Relaxed surfaces of LiBa2FeZnN3 (Cc)

Miller indices refer to the conventional cell with roughly a = 7.0 Å, b = 12.0 Å, c = 6.9 Å, beta = 92.5°. A slab's termination, or an adsorbate's site, needn't be the most stable one. Unless it was free, the lattice is the bulk crystal's, which may come from another functional.

A (100) slab (16 Ba, 8 Fe, 8 Li, 24 N and 8 Zn atoms, net moment 0.1 μB), relaxed in r2SCAN with the first 24 atoms held:
64
Lattice="6.9335 0 0 0 11.7379 0 0 0 29.0451" pbc="T T F"
Ba 6.102 0.773 12.221
Ba 2.635 10.965 12.221
Ba 0.535 5.093 12.352
Ba 4.002 6.645 12.352
Fe 2.58 2.381 13.097
Fe 6.046 9.357 13.097
N 3.199 4.18 13.171
N 6.666 7.558 13.171
N 1.472 1.118 13.993
N 4.939 10.62 13.993
Li 4.829 3.748 14.114
Li 1.362 7.99 14.114
Zn 0.355 2.362 14.931
N 6.535 4.184 14.939
N 3.069 7.554 14.939
Zn 3.822 9.376 14.931
Ba 2.332 5.096 15.737
Ba 5.798 6.642 15.737
Ba 3.698 0.776 15.867
Ba 0.232 10.962 15.867
Fe 5.743 3.488 16.612
Fe 2.276 8.25 16.612
N 6.362 1.689 16.686
N 2.895 10.049 16.686
Zn 1.137 2.408 8.086
Zn 4.604 9.33 8.086
Ba 4.153 0.869 8.836
Ba 3.099 5.311 8.808
Ba 6.565 6.427 8.808
Ba 0.687 10.868 8.836
N 0.944 4.014 9.38
N 4.411 7.724 9.38
N 6.719 1.562 9.605
N 3.252 10.176 9.605
Fe 6.328 3.32 9.833
Fe 2.862 8.418 9.833
N 5.185 4.652 10.411
N 1.719 7.086 10.411
Li 1.619 2.34 10.5
Li 5.086 9.398 10.5
N 3.323 1.662 11.398
Zn 4.072 3.465 11.43
Zn 0.605 8.273 11.43
N 6.79 10.076 11.398
N 4.774 4.886 17.533
N 1.307 6.852 17.533
Li 0.886 2.015 17.898
Li 4.353 9.723 17.898
N 2.936 1.773 18.43
Zn 3.736 3.596 18.403
Zn 0.269 8.142 18.403
N 6.403 9.965 18.43
Ba 0.05 5.004 19.419
Ba 3.517 6.733 19.419
Ba 5.336 0.746 19.456
Ba 1.869 10.992 19.456
Fe 2.157 2.526 19.845
Fe 5.623 9.212 19.845
N 0.58 1.946 19.952
N 4.046 9.792 19.952
N 2.685 4.214 20.109
N 6.152 7.524 20.109
Li 3.001 4.148 21.939
Li 6.468 7.59 21.939

A (100) slab (16 Ba, 8 Fe, 8 Li, 24 N and 8 Zn atoms), relaxed in r2SCAN with the first 28 atoms held:
64
Lattice="6.9335 0 0 0 11.7379 0 0 0 29.8614" pbc="T T F"
Ba 6.102 0.773 12.221
Ba 2.635 10.965 12.221
Ba 0.535 5.093 12.352
Ba 4.002 6.645 12.352
Fe 2.58 2.381 13.097
Fe 6.046 9.357 13.097
N 3.199 4.18 13.171
N 6.666 7.558 13.171
N 1.472 1.118 13.993
N 4.939 10.62 13.993
Li 4.829 3.748 14.114
Li 1.362 7.99 14.114
Zn 0.355 2.362 14.931
N 6.535 4.184 14.939
N 3.069 7.554 14.939
Zn 3.822 9.376 14.931
Ba 2.332 5.096 15.737
Ba 5.798 6.642 15.737
Ba 3.698 0.776 15.867
Ba 0.232 10.962 15.867
Fe 5.743 3.488 16.612
Fe 2.276 8.25 16.612
N 6.362 1.689 16.686
N 2.895 10.049 16.686
N 4.635 4.751 17.508
N 1.168 6.987 17.508
Li 1.058 2.121 17.63
Li 4.525 9.617 17.63
Zn 4.57 9.409 8.07
Ba 3.053 5.361 8.833
Ba 6.557 6.41 8.85
Ba 4.139 0.976 8.931
Ba 0.638 10.885 8.935
N 4.423 7.781 9.352
N 0.997 4.054 9.518
N 3.257 10.232 9.598
N 6.642 1.511 9.683
Fe 6.389 3.294 9.745
Fe 2.88 8.467 9.828
N 5.153 4.582 10.289
Li 1.573 2.333 10.361
N 1.769 7.129 10.439
Li 5.086 9.409 10.504
N 3.266 1.669 11.364
Zn 4.039 3.476 11.398
Zn 0.617 8.275 11.446
N 6.788 10.071 11.387
Zn 0.123 8.252 18.405
N 6.308 10.095 18.4
N 2.783 1.724 18.516
Zn 3.576 3.533 18.478
Ba 5.412 0.811 19.173
Ba 3.348 6.676 19.413
Ba 6.862 5.185 19.474
Ba 1.887 10.848 19.685
Fe 5.397 9.223 19.799
Fe 1.894 2.43 19.953
N 2.543 4.131 20.109
N 5.985 7.579 20.09
N 3.847 9.316 20.533
N 0.563 1.504 20.645
Li 3.743 3.538 21.541
Zn 6.319 2.578 21.717
Li 4.975 8.253 21.82

A (11-1) slab (24 Ba, 12 Fe, 12 Li, 36 N and 12 Zn atoms), relaxed in r2SCAN with the first 40 atoms held:
96
Lattice="9.4577 0 0 -4.6376 12.8197 0 0 0 29.7122" pbc="T T F"
Zn 1.01 0.132 12.159
Zn 3.42 6.542 12.159
N 0.513 2.028 12.374
Ba 0.613 4.713 12.372
N 2.923 8.438 12.374
Ba 3.023 11.123 12.372
Zn 5.739 1.181 12.619
Zn -1.309 7.591 12.619
N 3.47 4.817 12.993
N -3.577 11.227 12.993
Ba 6.353 4.343 13.223
Ba -0.695 10.753 13.223
Ba 2.932 2.262 14.11
Ba 5.342 8.672 14.11
N 5.789 1.734 14.454
N -1.259 8.144 14.454
Fe 3.545 5.402 14.804
Fe -3.502 11.812 14.804
N -0.714 4.603 14.902
N 1.696 11.013 14.902
Ba 8.672 1.886 14.959
Ba 1.624 8.296 14.959
Fe 5.864 0.006 15.249
Fe -1.184 6.415 15.249
Li 1.077 4.765 15.607
Li 3.487 11.175 15.607
N 1.604 0.474 15.903
N 4.015 6.884 15.903
N 2.832 4.078 16.088
N 5.242 10.488 16.088
Li 5.806 6.255 16.261
Li -1.242 12.665 16.261
Zn -1.4 4.47 16.878
Zn 1.01 10.88 16.878
Ba 5.25 2.641 17.091
N -1.897 6.365 17.093
Ba -1.797 9.051 17.091
N 0.513 12.775 17.093
Zn 3.329 5.519 17.339
Zn -3.719 11.928 17.339
Zn 1.408 2.914 7.963
Zn 3.818 9.324 7.963
Ba 2.052 6.302 8.242
Ba 4.462 12.712 8.242
N 6.697 0.281 8.74
N -0.351 6.691 8.74
Ba -1.339 4.389 9.136
Ba 1.072 10.799 9.136
N 1.308 3.744 9.79
N 3.718 10.154 9.79
N 1.58 0.193 10.218
Fe 6.181 0.984 10.211
N 3.99 6.603 10.218
Fe -0.867 7.394 10.211
Li 3.512 0.419 10.437
Ba 4.01 3.943 10.39
Li 5.922 6.828 10.437
Ba -3.038 10.353 10.39
Fe 1.224 2.033 10.542
Fe 3.634 8.443 10.542
N 6.382 2.559 11.203
N -0.666 8.969 11.203
N -1.791 6.226 11.288
N 0.619 12.636 11.288
Li 8.234 1.891 11.456
Li 1.187 8.3 11.456
N 8.148 2.743 17.718
N 1.101 9.152 17.718
Ba 1.526 2.271 18.039
Ba 3.936 8.681 18.039
Ba 0.53 6.293 18.763
Ba 2.94 12.703 18.763
N 3.547 6.153 19.151
N -3.5 12.563 19.151
Fe 8.015 3.113 19.448
Fe 0.967 9.523 19.448
N 4.02 2.697 19.619
N -3.027 9.107 19.619
Ba 6.328 6.26 19.737
Ba -0.72 12.67 19.737
Fe 3.451 4.426 19.788
Fe -3.597 10.836 19.788
N -1.08 4.621 20.095
N 1.33 11.031 20.095
N 7.551 1.827 20.449
N 0.504 8.237 20.449
Li 5.726 2.643 20.605
Li -1.322 9.053 20.604
N 2.207 4.474 21.068
N 4.617 10.884 21.068
Li 0.371 4.075 21.209
Li 2.781 10.485 21.209
Zn 2.778 2.599 21.386
Zn 5.188 9.009 21.386
Ba 0.131 0.515 21.693
Ba 2.542 6.925 21.693
